Relaxed point defects in Cd2GeSiP4 (I-4)

Each is one defect in a periodic cell, named by the atoms that it adds and removes. Nearby atoms may have rearranged, and its site needn't be the most stable one. Unless it was free, the lattice is the bulk crystal's, which may come from another functional.

One interstitial H atom (Cd12Ge6HP24Si6, charge +1), loosely relaxed in r2SCAN:
49
Lattice="2.8638 -8.5915 -5.3251 2.8638 8.5915 -5.3251 8.5915 -2.8638 5.3251" pbc="T T T"
Cd 5.687 -2.861 -7.983
Si 8.562 0.002 -7.995
P 4.241 -4.53 -6.687
P 7.167 -1.199 -6.692
P 4.209 1.203 -6.725
Ge 5.621 -0.052 -5.391
Ge 5.686 -5.734 -5.311
Cd 8.524 -2.887 -5.341
P 10.292 -1.559 -4.057
P 4.487 -7.201 -3.952
P 6.91 -4.277 -3.953
P 12.651 -4.289 -3.984
P 6.73 1.584 -4.049
P 4.479 4.31 -3.98
P 4.483 -1.48 -3.949
H 7.165 0.646 -3.122
Cd 2.862 -5.711 -2.655
Cd 8.568 -5.739 -2.653
Si 5.716 -2.877 -2.679
Si 11.451 -2.914 -2.696
Cd 2.835 0.017 -2.67
Si 5.612 2.948 -2.619
Cd 8.981 -0.284 -2.39
P 10.065 -9.794 -1.376
P 7.104 -7.41 -1.355
P 10.043 -4.078 -1.374
P 1.392 -1.658 -1.375
P 7.102 -1.662 -1.357
P 4.29 1.668 -1.352
P 10.056 1.708 -1.364
P 7.1 4.078 -1.38
P 4.341 -4.069 -1.336
Ge 8.605 -8.593 -0.022
Cd 5.778 -5.739 0.02
Cd 11.427 -5.745 -0.001
Ge 8.584 -2.875 0.001
Ge 2.861 -2.84 -0.01
Cd 5.706 0.01 0.006
Cd 11.448 0.012 0.011
Ge 8.54 2.856 -0.003
Cd 11.443 5.718 -0.004
P 9.781 -1.386 1.349
P 9.778 -7.133 1.376
P 7.376 -4.316 1.382
P 4.05 -1.381 1.368
P 7.36 1.39 1.365
Si 8.595 -5.717 2.646
Si 8.582 0.001 2.65
Cd 5.708 -2.838 2.663

One interstitial H atom (Cd12Ge6HP24Si6, charge -1), loosely relaxed in r2SCAN:
49
Lattice="2.8638 -8.5915 -5.3251 2.8638 8.5915 -5.3251 8.5915 -2.8638 5.3251" pbc="T T T"
Cd 5.716 -2.854 -8.004
Si 8.6 -0.004 -7.969
Cd 5.731 2.9 -7.944
P 7.218 -1.237 -6.693
P 4.289 1.192 -6.69
P 4.284 -4.521 -6.648
Cd 8.653 -2.952 -5.396
Cd 2.876 -8.571 -5.308
Cd 2.914 -2.825 -5.285
Ge 5.79 -0.001 -5.328
Ge 5.735 -5.713 -5.245
P 12.655 -4.257 -3.984
P 10.263 -1.49 -3.986
P 7.031 1.449 -4.013
P 4.49 4.333 -4.035
P 4.515 -7.182 -3.905
P 6.943 -4.219 -3.916
P 4.554 -1.413 -3.912
H 4.425 1.717 -3.781
Si 5.403 2.557 -2.95
Si 11.487 -2.858 -2.679
Cd 8.636 -0.011 -2.684
Cd 8.62 -5.699 -2.65
Si 5.752 -2.821 -2.636
Cd 2.882 0.068 -2.576
Cd 8.525 5.653 -2.571
P 7.001 3.916 -1.483
P 10.064 -9.793 -1.376
P 7.148 -7.381 -1.363
P 1.398 -1.644 -1.367
P 10.045 1.697 -1.398
P 4.354 -4.022 -1.344
P 10.096 -4.038 -1.345
P 7.159 -1.626 -1.334
P 4.325 1.627 -1.175
Cd 11.459 0.037 -0.06
Ge 8.542 2.913 -0.073
Ge 8.614 -8.588 0.002
Cd 5.786 -5.684 -0.001
Ge 2.879 -2.81 0.01
Ge 8.631 -2.827 0.025
Cd 5.799 0.001 0.109
P 9.811 -7.101 1.37
P 7.413 -4.285 1.383
P 4.096 -1.381 1.4
P 9.834 -1.35 1.384
P 7.444 1.437 1.399
Si 8.596 -5.711 2.658
Si 8.618 0.019 2.68

One interstitial S atom (Cd12Ge6P24SSi6, charge -2), loosely relaxed in r2SCAN:
49
Lattice="2.8638 -8.5915 -5.3251 2.8638 8.5915 -5.3251 8.5915 -2.8638 5.3251" pbc="T T T"
Cd 5.9 -2.464 -8.217
P 4.268 1.288 -6.743
P 7.275 -1.174 -6.611
P 3.516 -5.131 -5.724
Cd 2.932 -2.734 -5.408
Ge 5.725 0.078 -5.364
Ge 5.696 -5.73 -5.278
Cd 8.624 -2.882 -5.27
P 4.676 4.386 -4.105
P 6.966 -4.272 -3.951
P 12.58 -4.089 -4.015
P 4.551 -1.392 -3.99
P 6.908 1.516 -3.963
P 4.635 -7.32 -3.894
P 10.194 -1.39 -3.916
S 2.061 3.877 -3.002
Cd 2.884 -5.695 -2.888
Cd 8.601 -5.76 -2.651
Si 5.767 -2.828 -2.742
Si 11.406 -2.784 -2.656
Cd 2.786 0.049 -2.745
Si 5.696 2.949 -2.718
Si 11.344 2.897 -2.665
Cd 8.504 5.677 -2.687
Si 5.833 -8.671 -2.649
Cd 8.533 0.058 -2.624
P 9.927 -9.815 -1.491
P 4.357 -4.035 -1.516
P 10.03 -4.042 -1.392
P 7.093 -1.66 -1.37
P 1.361 -1.63 -1.401
P 4.271 1.732 -1.44
P 7.138 -7.404 -1.344
P 9.984 1.727 -1.342
P 7.085 4.057 -1.347
Cd 11.448 -11.324 -0.084
Cd 5.654 -5.744 -0.097
Ge 2.98 -2.789 -0.132
Cd 5.73 0.127 -0.067
Ge 8.6 -8.597 0.004
Ge 8.494 -2.938 0.002
Cd 11.405 0.053 -0.021
Ge 8.546 2.887 0.069
P 7.252 -4.382 1.334
P 9.664 -1.467 1.281
P 4.166 -1.372 1.289
P 9.701 -7.012 1.368
P 7.379 1.383 1.406
Si 8.717 0.088 2.744

One interstitial S atom (Cd12Ge6P24SSi6), relaxed in r2SCAN:
49
Lattice="2.8638 -8.5915 -5.3251 2.8638 8.5915 -5.3251 8.5915 -2.8638 5.3251" pbc="T T T"
Cd 5.871 -0.154 -10.474
Cd 5.765 -2.959 -7.956
Cd 5.762 2.852 -7.961
Si 8.61 -0.034 -7.937
P 4.289 -4.621 -6.671
P 7.174 -1.215 -6.675
P 4.259 1.222 -6.662
Cd 2.98 -2.85 -5.403
Ge 5.772 -5.755 -5.294
Cd 8.623 -2.818 -5.297
Ge 5.737 0.016 -5.313
Ge 11.515 -0.047 -5.275
Ge 5.738 5.67 -5.338
P 6.96 -4.248 -3.965
P 6.952 1.497 -3.965
P 4.514 4.212 -3.992
P 4.589 -7.205 -3.894
P 12.679 -4.329 -3.884
P 4.542 -1.451 -3.948
P 10.278 -1.456 -3.907
Si 5.748 -2.87 -2.674
Si 11.496 -2.859 -2.664
Cd 2.93 0.083 -2.667
Cd 8.629 0.08 -2.673
Si 5.762 2.885 -2.673
Cd 8.527 -5.641 -2.542
P 10.268 1.823 -1.592
P 7.127 4.249 -1.501
P 4.386 -4.087 -1.353
P 10.112 -4.04 -1.358
P 7.154 -1.654 -1.413
P 1.52 -1.631 -1.392
P 7.145 -7.459 -1.287
P 4.411 1.69 -1.323
P 10.114 -10.016 -1.121
Ge 8.828 3.201 -0.367
Cd 5.546 -0.193 -0.058
Cd 5.788 -5.729 0.033
Ge 8.647 -2.804 -0.029
Cd 11.383 0.063 -0.04
S 8.084 1.185 0.096
P 9.948 -7.126 1.279
P 7.488 -4.295 1.293
P 3.994 -1.468 1.401
P 9.804 -1.363 1.401
P 6.984 0.987 1.836
Si 8.81 -5.646 2.499
Cd 5.847 -2.773 2.565
Si 8.537 -0.197 2.882

One interstitial S atom (Cd12Ge6P24SSi6, charge +2), loosely relaxed in r2SCAN:
49
Lattice="2.8638 -8.5915 -5.3251 2.8638 8.5915 -5.3251 8.5915 -2.8638 5.3251" pbc="T T T"
Cd 5.456 -3.099 -8.16
Si 8.424 -0.143 -8.026
P 7.174 -1.668 -6.994
P 4.43 1.136 -6.685
P 4.189 -4.544 -6.563
P 9.332 0.961 -6.178
Ge 5.873 -0.393 -5.638
Cd 2.965 2.815 -5.373
Ge 5.729 -5.76 -5.301
Cd 2.866 -2.86 -5.167
Cd 8.573 -2.882 -5.218
Ge 11.346 -0.01 -5.177
P 7.716 0.643 -4.624
S 6.529 2.407 -4.424
P 4.477 -7.222 -3.97
P 12.654 -4.254 -3.981
P 4.596 -1.363 -3.982
P 4.489 4.363 -4.039
P 6.866 -4.269 -3.878
P 10.291 -1.58 -3.841
Cd 8.789 -5.387 -2.759
Cd 2.876 -5.7 -2.686
Si 5.732 -2.745 -2.68
Cd 2.885 0.122 -2.727
Si 11.553 -2.907 -2.589
Si 5.689 3.157 -2.566
Cd 8.533 5.794 -2.64
Cd 8.809 -0.107 -2.415
P 4.252 -3.888 -1.481
P 1.398 -1.531 -1.407
P 4.375 1.746 -1.407
P 9.914 -9.698 -1.336
P 7.12 -1.605 -1.308
P 10.092 1.719 -1.293
P 7.161 4.158 -1.276
P 10.142 -3.99 -1.199
Cd 6.028 -5.148 -0.284
Cd 11.371 -11.397 -0.046
Ge 2.835 -2.717 -0.019
Cd 5.732 0.102 -0.014
Ge 8.564 2.869 0.04
Ge 8.635 -2.737 0.074
P 4.11 -1.308 1.341
P 9.717 -7.101 1.428
P 9.79 -1.235 1.401
P 7.329 1.445 1.435
P 7.451 -4.177 1.463
Si 8.586 -5.667 2.71
Si 8.522 0.052 2.747

One interstitial S atom (Cd12Ge6P24SSi6, charge +4), loosely relaxed in r2SCAN:
49
Lattice="2.8638 -8.5915 -5.3251 2.8638 8.5915 -5.3251 8.5915 -2.8638 5.3251" pbc="T T T"
Cd 5.436 -3.128 -8.175
Si 8.452 -0.124 -8.084
P 7.155 -1.632 -7.039
P 4.363 1.219 -6.672
P 4.19 -4.55 -6.565
P 9.321 0.921 -6.208
Ge 5.747 -0.384 -5.688
Ge 5.732 -5.762 -5.305
Cd 2.907 2.905 -5.287
Cd 2.842 -2.89 -5.17
Cd 8.525 -2.904 -5.231
Ge 11.343 -0.028 -5.179
P 7.673 0.592 -4.674
S 6.664 2.442 -4.363
P 4.469 -7.216 -3.976
P 4.563 -1.387 -3.999
P 4.6 4.375 -3.973
P 6.871 -4.295 -3.873
P 12.653 -4.203 -3.938
P 10.237 -1.589 -3.872
Cd 2.894 -5.697 -2.671
Cd 8.791 -5.399 -2.739
Si 5.742 -2.746 -2.706
Cd 2.867 0.095 -2.735
Si 11.498 -2.875 -2.552
Si 5.724 3.091 -2.49
Cd 8.798 -0.08 -2.41
P 4.278 -3.898 -1.487
P 1.404 -1.542 -1.39
P 4.361 1.705 -1.403
P 9.919 -9.712 -1.329
P 7.118 -1.601 -1.331
P 10.063 1.754 -1.297
P 7.184 4.169 -1.271
P 10.129 -3.997 -1.173
Cd 6.117 -5.166 -0.382
Cd 11.377 -11.4 -0.053
Ge 2.89 -2.692 -0.029
Cd 5.77 0.11 -0.021
Ge 8.628 -2.722 0.067
Ge 8.556 2.904 0.087
P 4.156 -1.303 1.335
P 9.713 -7.132 1.446
P 7.463 -4.192 1.435
P 9.782 -1.247 1.42
P 7.329 1.45 1.444
Si 8.594 -5.663 2.71
Cd 5.707 -2.82 2.659
Si 8.512 0.052 2.75

One interstitial S atom (Cd12Ge6P24SSi6, charge -1, atomic moments summing to 0.5 μB), relaxed in r2SCAN:
49
Lattice="2.8638 -8.5915 -5.3251 2.8638 8.5915 -5.3251 8.5915 -2.8638 5.3251" pbc="T T T"
Cd 5.788 -0.186 -10.429
Cd 5.788 -2.917 -7.924
Si 8.607 -0.027 -7.933
P 4.321 -4.637 -6.68
P 7.207 -1.205 -6.628
P 4.278 1.239 -6.641
Cd 3.015 -2.839 -5.452
Ge 5.767 -5.781 -5.282
Cd 8.627 -2.856 -5.281
Ge 11.512 -0.056 -5.294
Ge 5.74 0.024 -5.306
Cd 8.638 2.855 -5.276
Ge 5.712 5.683 -5.332
P 4.459 4.232 -4.011
P 4.561 -7.221 -3.891
P 6.946 -4.26 -3.942
P 4.539 -1.45 -3.944
P 10.292 -1.478 -3.916
P 6.922 1.51 -3.943
P 12.632 -4.363 -3.786
Si 5.736 -2.871 -2.659
Cd 8.607 0.049 -2.695
Si 5.7 2.912 -2.677
Cd 2.888 -5.722 -2.646
Si 11.518 -2.848 -2.633
Cd 2.901 0.053 -2.645
Cd 8.561 -5.63 -2.538
P 10.331 1.677 -1.662
P 7.049 4.223 -1.505
P 7.138 -1.656 -1.394
P 1.471 -1.645 -1.38
P 7.15 -7.442 -1.298
P 4.371 -4.082 -1.337
P 10.11 -4.013 -1.331
P 4.391 1.666 -1.324
P 10.106 -10.015 -1.154
Ge 8.997 3.326 -0.531
Ge 8.615 -2.819 -0.008
Cd 5.608 -0.143 -0.013
Cd 11.381 0.024 -0.035
S 8.18 1.296 0.058
P 9.983 -7.124 1.212
P 7.475 -4.316 1.328
P 3.993 -1.439 1.385
P 9.793 -1.38 1.406
P 7.067 1.064 1.788
Si 8.821 -5.706 2.479
Cd 5.79 -2.804 2.584
Si 8.549 -0.185 2.865

One interstitial S atom (Cd12Ge6P24SSi6, charge +1, atomic moments summing to 0.5 μB), loosely relaxed in r2SCAN:
49
Lattice="2.8638 -8.5915 -5.3251 2.8638 8.5915 -5.3251 8.5915 -2.8638 5.3251" pbc="T T T"
Cd 5.858 -0.185 -10.451
Cd 5.752 -2.97 -7.972
Si 8.63 -0.025 -7.946
P 7.171 -1.216 -6.712
P 4.255 1.217 -6.682
P 4.289 -4.603 -6.636
Cd 2.966 -2.85 -5.353
Ge 5.779 -5.757 -5.291
Cd 8.605 -2.804 -5.322
Ge 11.515 -0.051 -5.271
Ge 5.74 0.017 -5.339
P 6.961 -4.233 -3.984
P 4.557 -1.446 -3.958
P 6.956 1.484 -3.98
P 4.538 4.251 -4.015
P 4.597 -7.216 -3.906
P 12.633 -4.365 -3.897
P 10.272 -1.475 -3.931
P 9.981 -7.477 -3.358
Si 5.75 -2.866 -2.683
Si 11.48 -2.869 -2.669
Cd 8.631 0.042 -2.711
Cd 2.923 0.058 -2.683
Si 5.754 2.885 -2.718
Cd 2.909 -5.749 -2.644
Cd 8.448 -5.587 -2.481
P 10.212 1.79 -1.566
P 7.094 4.247 -1.523
P 4.396 -4.089 -1.369
P 7.162 -1.66 -1.414
P 1.51 -1.631 -1.383
P 4.383 1.712 -1.37
P 7.146 -7.46 -1.277
P 10.116 -4.05 -1.34
P 10.116 -10.031 -1.109
Ge 8.763 3.198 -0.386
Cd 5.578 -0.108 -0.116
Cd 5.78 -5.721 0.036
Ge 2.92 -2.887 -0.031
Ge 8.646 -2.812 -0.022
Cd 11.416 0.061 -0.04
S 8.017 1.124 0.135
P 9.923 -7.136 1.309
P 7.49 -4.309 1.305
P 4.079 -1.427 1.394
P 9.817 -1.366 1.391
Si 8.785 -5.661 2.536
Cd 5.865 -2.799 2.575
Si 8.603 -0.248 2.935

One interstitial S atom (Cd12Ge6P24SSi6, charge +3, atomic moments summing to 0.6 μB), loosely relaxed in r2SCAN:
49
Lattice="2.8638 -8.5915 -5.3251 2.8638 8.5915 -5.3251 8.5915 -2.8638 5.3251" pbc="T T T"
Cd 5.437 -3.115 -8.16
Si 8.436 -0.125 -8.071
P 7.178 -1.651 -7.014
P 4.389 1.194 -6.678
P 4.186 -4.551 -6.563
P 9.314 0.924 -6.193
Ge 5.785 -0.387 -5.673
Ge 5.73 -5.763 -5.302
Cd 2.929 2.871 -5.315
Cd 2.848 -2.875 -5.173
Cd 8.557 -2.903 -5.211
Ge 11.348 -0.021 -5.182
P 7.68 0.6 -4.649
S 6.595 2.419 -4.392
P 4.463 -7.217 -3.982
P 12.658 -4.222 -3.954
P 4.573 -1.38 -3.992
P 4.569 4.38 -3.98
P 6.861 -4.281 -3.87
P 10.266 -1.576 -3.855
Cd 8.796 -5.385 -2.753
Cd 2.883 -5.69 -2.688
Si 5.73 -2.743 -2.686
Cd 2.876 0.109 -2.729
Si 11.525 -2.881 -2.571
Si 5.728 3.106 -2.513
Cd 8.808 -0.095 -2.408
P 4.265 -3.899 -1.477
P 1.397 -1.539 -1.404
P 4.371 1.721 -1.399
P 9.91 -9.709 -1.341
P 7.119 -1.604 -1.316
P 10.08 1.741 -1.294
P 7.18 4.167 -1.263
P 10.139 -3.987 -1.19
Cd 6.096 -5.173 -0.363
Cd 11.37 -11.398 -0.059
Ge 2.87 -2.691 -0.028
Cd 5.758 0.106 -0.014
Ge 8.632 -2.731 0.071
Ge 8.568 2.887 0.068
P 4.139 -1.303 1.338
P 9.711 -7.116 1.429
P 7.449 -4.188 1.44
P 9.782 -1.243 1.416
P 7.332 1.452 1.443
Si 8.589 -5.666 2.7
Cd 5.688 -2.813 2.666
Si 8.512 0.049 2.75

One interstitial N atom (Cd12Ge6NP24Si6, charge -3), loosely relaxed in r2SCAN:
49
Lattice="2.8638 -8.5915 -5.3251 2.8638 8.5915 -5.3251 8.5915 -2.8638 5.3251" pbc="T T T"
Cd 5.661 -2.961 -7.995
Si 8.571 -0.07 -7.967
Cd 5.706 2.842 -8.018
P 7.176 -1.269 -6.687
P 4.211 1.235 -6.673
P 4.297 -4.561 -6.485
Cd 8.649 -2.975 -5.418
Ge 5.689 -0.014 -5.368
Cd 8.547 2.829 -5.305
Ge 5.727 5.713 -5.327
Ge 5.741 -5.766 -5.233
P 10.2 -1.471 -4.002
P 6.866 1.448 -3.979
P 4.587 4.238 -3.981
P 4.53 -7.265 -3.929
P 6.957 -4.259 -3.932
P 12.674 -4.122 -3.925
P 4.503 -1.459 -3.944
Cd 8.529 -0.029 -2.758
Si 5.722 -2.871 -2.689
Si 11.431 -2.811 -2.697
Cd 8.535 -5.757 -2.61
Cd 2.807 -0.013 -2.647
Si 5.769 2.908 -2.646
Cd 8.612 5.717 -2.545
P 10.02 1.647 -1.584
P 10.138 -9.681 -1.511
P 4.328 -4.07 -1.397
P 10.053 -4.068 -1.4
P 1.346 -1.7 -1.36
P 7.1 -1.672 -1.382
P 4.293 1.689 -1.404
P 7.076 -7.444 -1.328
P 7.216 3.948 -1.329
Cd 11.376 -11.36 -0.084
Ge 8.627 -8.686 -0.081
Cd 5.627 -0.021 -0.055
Cd 11.447 -5.708 -0.003
Ge 8.568 -2.907 -0.024
Cd 11.361 0.125 -0.002
Ge 8.855 2.591 0.271
P 9.786 -7.148 1.298
P 7.355 -4.355 1.323
P 9.797 -1.5 1.293
P 7.171 1.37 1.333
P 4.072 -1.43 1.373
N 9.967 1.474 1.358
Si 8.96 0.398 2.283
Si 8.579 -5.76 2.573

One interstitial N atom (Cd12Ge6NP24Si6, charge +1), loosely relaxed in r2SCAN:
49
Lattice="2.8638 -8.5915 -5.3251 2.8638 8.5915 -5.3251 8.5915 -2.8638 5.3251" pbc="T T T"
Cd 5.629 -2.901 -8.147
Si 8.62 -0.125 -7.897
Cd 5.785 2.849 -7.937
N 4.199 -4.584 -7.691
P 4.285 1.157 -6.751
P 7.143 -1.329 -6.698
P 3.789 -4.842 -6.093
Ge 5.743 -0.015 -5.366
Cd 8.591 -2.879 -5.303
Ge 5.735 -5.834 -5.159
Cd 2.783 -2.679 -5.135
P 12.62 -4.231 -4.09
P 10.327 -1.462 -4.045
P 6.923 1.482 -4.006
P 4.514 4.273 -4.049
P 6.95 -4.289 -3.93
P 4.552 -1.399 -3.927
P 4.58 -7.307 -3.82
Cd 8.447 5.49 -2.965
Cd 8.634 0.018 -2.766
Cd 8.616 -5.797 -2.687
Si 5.729 -2.873 -2.702
Si 11.472 -2.88 -2.734
Cd 2.777 0.062 -2.736
Si 5.664 2.863 -2.738
Si 11.446 2.912 -2.624
P 10.082 -4.11 -1.455
P 7.144 -1.653 -1.477
P 4.2 1.725 -1.459
P 7.181 -7.457 -1.351
P 4.371 -4.056 -1.361
P 1.417 -1.618 -1.376
P 10.026 1.704 -1.414
P 7.043 4.083 -1.441
P 10.751 -9.228 -1.139
Ge 8.602 -2.874 -0.159
Cd 5.63 -0.001 -0.24
Cd 11.511 0.02 -0.149
Ge 8.527 2.903 -0.119
Ge 8.721 -8.504 0.039
Cd 5.778 -5.754 -0.02
Ge 2.886 -2.843 -0.031
Cd 0.047 0.005 0.008
P 9.819 -1.406 1.12
P 7.247 1.413 1.094
P 7.465 -4.314 1.305
P 4.116 -1.36 1.319
P 9.812 -7.073 1.5
Si 8.735 0.202 2.171

One interstitial N atom (Cd12Ge6NP24Si6, charge +3), loosely relaxed in r2SCAN:
49
Lattice="2.8638 -8.5915 -5.3251 2.8638 8.5915 -5.3251 8.5915 -2.8638 5.3251" pbc="T T T"
Cd 5.717 2.879 -7.978
Cd 5.669 -2.788 -7.891
P 4.225 -4.503 -6.682
P 4.232 1.23 -6.69
P 7.125 -1.039 -6.607
Ge 5.643 -5.715 -5.318
Cd 2.881 -2.824 -5.323
Ge 5.709 5.7 -5.309
Ge 5.616 0.121 -5.205
Cd 8.378 -2.603 -5.112
P 10.392 -1.575 -4.068
P 6.919 -4.292 -3.959
P 12.658 -4.303 -4.033
P 4.346 4.328 -3.978
P 4.487 -7.181 -3.938
P 4.508 -1.438 -3.9
N 6.168 1.564 -3.878
P 7.739 1.88 -3.465
Si 5.308 2.739 -2.803
Si 5.7 -8.554 -2.653
Cd 8.653 -5.715 -2.716
Si 5.728 -2.871 -2.667
Si 11.502 -2.943 -2.67
Cd 2.782 -0.036 -2.629
Cd 8.926 -0.297 -2.506
P 7.342 3.456 -1.982
P 10.09 -9.806 -1.378
P 7.208 -7.428 -1.434
P 10.066 -4.071 -1.381
P 7.114 -1.648 -1.372
P 10.153 1.649 -1.412
P 4.339 -4.082 -1.34
P 1.387 -1.691 -1.327
P 4.207 1.598 -1.285
Cd 6.057 -5.578 -0.259
Ge 8.663 -8.576 -0.037
Ge 8.638 -2.837 -0.023
Cd 5.674 -0.058 0.03
Cd 0.015 0 0.007
Cd 11.415 -0.04 -0.01
Ge 8.628 2.742 -0.025
P 9.829 -7.11 1.346
P 7.369 1.349 1.321
P 7.444 -4.261 1.391
P 3.991 -1.43 1.422
P 9.811 -1.39 1.377
Si 8.658 -5.711 2.626
Cd 5.715 -2.812 2.645
Si 8.599 0 2.651

One interstitial N atom (Cd12Ge6NP24Si6, charge -2, atomic moments summing to 0.6 μB), loosely relaxed in r2SCAN:
49
Lattice="2.8638 -8.5915 -5.3251 2.8638 8.5915 -5.3251 8.5915 -2.8638 5.3251" pbc="T T T"
Cd 5.664 -2.933 -7.987
Si 8.572 -0.048 -7.998
P 7.185 -1.259 -6.7
P 4.237 1.221 -6.683
P 4.226 -4.527 -6.511
Cd 8.663 -2.954 -5.415
Ge 5.713 -0.013 -5.362
Ge 5.741 -5.743 -5.297
Cd 8.559 2.833 -5.314
P 4.529 -7.237 -3.969
P 6.939 -4.245 -3.969
P 4.51 -1.451 -3.953
P 10.224 -1.47 -3.997
P 6.894 1.45 -3.969
P 4.598 4.254 -3.96
P 12.678 -4.146 -3.923
Cd 2.848 -5.745 -2.702
Si 5.713 -2.874 -2.694
Si 11.432 -2.823 -2.681
Cd 2.814 -0.011 -2.657
Cd 8.554 -0.026 -2.725
Cd 8.509 -5.746 -2.631
Si 5.794 2.909 -2.643
Cd 8.605 5.719 -2.556
P 10.135 -9.696 -1.51
P 10.057 1.613 -1.496
P 4.328 -4.078 -1.399
P 10.033 -4.07 -1.408
P 1.358 -1.694 -1.362
P 7.091 -1.671 -1.389
P 4.297 1.698 -1.434
P 7.077 -7.441 -1.343
P 7.239 3.948 -1.311
Ge 8.629 -8.676 -0.086
Cd 5.609 -0.023 -0.074
Cd 11.409 -5.669 0.025
Ge 2.871 -2.878 -0.009
Ge 8.545 -2.909 -0.034
Cd 11.431 0.063 0.027
Ge 8.819 2.614 0.279
P 9.776 -7.148 1.31
P 7.355 -4.36 1.342
P 9.781 -1.498 1.287
P 7.16 1.359 1.327
P 4.07 -1.428 1.366
N 9.966 1.428 1.403
Si 8.883 0.328 2.314
Si 8.579 -5.763 2.606
Cd 8.521 -2.785 5.234

One interstitial N atom (Cd12Ge6NP24Si6, charge +2, atomic moments summing to 0.6 μB), loosely relaxed in r2SCAN:
49
Lattice="2.8638 -8.5915 -5.3251 2.8638 8.5915 -5.3251 8.5915 -2.8638 5.3251" pbc="T T T"
Cd 5.64 -2.913 -8.126
Si 8.627 -0.115 -7.914
Cd 5.785 2.857 -7.926
N 4.164 -4.611 -7.63
P 4.288 1.159 -6.751
P 7.148 -1.307 -6.711
P 3.749 -4.929 -6.059
Ge 5.752 -0.006 -5.372
Cd 8.611 -2.851 -5.33
Ge 5.808 -5.843 -5.122
P 12.625 -4.252 -4.067
P 10.326 -1.456 -4.043
P 4.561 -1.424 -3.96
P 6.922 1.482 -4.004
P 4.506 4.266 -4.037
P 6.965 -4.253 -3.944
P 4.564 -7.292 -3.831
Cd 8.446 5.487 -2.966
Cd 8.627 0.019 -2.768
Cd 8.621 -5.789 -2.694
Si 5.723 -2.872 -2.689
Si 11.479 -2.87 -2.737
Cd 2.791 0.045 -2.739
Si 5.678 2.868 -2.736
P 10.064 -4.085 -1.473
P 7.139 -1.643 -1.475
P 4.207 1.722 -1.459
P 7.175 -7.437 -1.368
P 4.366 -4.053 -1.351
P 1.428 -1.622 -1.38
P 10.04 1.699 -1.436
P 7.05 4.086 -1.435
P 10.699 -9.26 -1.154
Cd 5.634 -0.008 -0.223
Cd 11.519 0.03 -0.165
Ge 8.591 -2.856 -0.145
Ge 8.551 2.907 -0.137
Ge 8.687 -8.504 0.029
Cd 5.777 -5.752 -0.013
Ge 2.88 -2.847 -0.017
Cd 0.048 -0.027 0.017
Cd 11.329 -5.492 0.187
P 9.84 -1.394 1.127
P 7.261 1.431 1.089
P 7.47 -4.31 1.305
P 4.118 -1.363 1.319
P 9.821 -7.088 1.473
Si 8.694 0.173 2.172
Si 8.598 -5.677 2.689

One interstitial N atom (Cd24Ge12NP48Si12, charge -1), loosely relaxed in r2SCAN:
97
Lattice="8.5915 8.5915 5.3251 8.5915 -8.5915 -5.3251 -5.7277 5.7277 -10.6502" pbc="T T T"
P 4.54 -1.506 -14.625
Cd 2.863 -0.054 -13.309
P 4.349 -4.218 -12.209
P -1.353 1.614 -12.025
P 4.312 1.65 -12.036
Cd 5.727 -0.023 -10.735
Ge 8.558 2.835 -10.657
Cd 0.064 -0.048 -10.642
Ge 2.856 2.832 -10.63
P 4.375 -1.732 -9.496
P 1.703 1.343 -9.254
P 7.358 1.359 -9.305
P -1.621 4.277 -9.336
P 4.074 4.305 -9.29
P 9.765 4.305 -9.311
P 1.676 7.098 -9.3
P 7.379 7.105 -9.292
N 3.511 -1.341 -8.184
Cd 11.417 2.744 -8.118
Si -2.828 5.661 -8.05
Cd 5.891 -3.07 -8.023
Si 8.561 -0.028 -7.997
Cd 0.019 2.807 -8.008
Cd 5.72 2.834 -7.974
Si 2.876 5.698 -7.997
Si 8.584 5.71 -7.998
Cd 0.005 8.56 -8.007
Cd 5.722 8.596 -8.006
Si 2.798 0.067 -7.708
P 7.193 -6.939 -6.664
P 7.146 -1.213 -6.717
P 9.959 1.181 -6.706
P 1.48 4.494 -6.705
P 7.201 4.504 -6.692
P -1.447 6.861 -6.741
P 4.274 6.901 -6.711
P 10.008 6.851 -6.702
P 1.453 10.222 -6.682
P 1.315 -1.098 -6.511
P 4.234 1.329 -6.546
Ge 11.571 5.589 -5.472
Cd 2.869 -2.788 -5.42
Cd 2.845 8.531 -5.352
Ge 5.753 11.395 -5.352
Cd 8.56 -2.845 -5.329
Ge 5.709 0.014 -5.319
Ge 11.455 0.007 -5.338
Cd 8.613 2.873 -5.301
Cd 14.28 2.864 -5.348
Ge 0.017 5.688 -5.35
Ge 5.747 5.721 -5.321
Cd 2.865 14.285 -5.328
Cd 2.823 2.927 -5.195
P 6.943 -4.286 -3.962
P 4.543 -1.492 -3.964
P 10.254 -1.467 -3.982
P 6.945 1.462 -3.954
P 12.65 1.466 -3.956
P -1.099 4.128 -4.02
P 10.287 4.28 -3.98
P 1.184 7.166 -3.96
P 6.96 7.178 -3.955
P 4.552 9.904 -4.02
P 1.207 1.417 -3.888
P 4.549 4.298 -3.908
Si 5.745 -2.889 -2.673
Si 11.431 -2.876 -2.678
Cd 8.602 -0.004 -2.657
Si 5.754 2.87 -2.656
Si 11.456 2.875 -2.672
Si 5.744 8.566 -2.662
Cd 2.895 -0.054 -2.648
Cd 14.262 0.009 -2.596
Si 0.043 2.82 -2.62
Cd 2.85 5.734 -2.629
Cd 8.679 5.777 -2.642
P 7.143 -1.691 -1.381
P 12.807 -1.692 -1.357
P 4.349 1.663 -1.372
P 10.066 1.67 -1.369
P 7.164 4.069 -1.375
P 12.854 4.067 -1.367
P 4.34 7.384 -1.354
P 7.092 9.8 -1.351
P 1.398 4.061 -1.33
Cd 5.748 -0.02 -0.031
Cd 11.436 -0.003 0
Ge 2.875 2.842 0.007
Ge 8.608 2.865 0.011
Ge 14.302 2.857 0.006
Cd 5.736 5.702 -0.005
Ge 8.454 8.615 0.135
P 9.809 4.355 1.345
P 4.064 4.32 1.366
P 7.303 7.099 1.462
Si 8.582 5.697 2.674
P 9.995 6.885 3.965
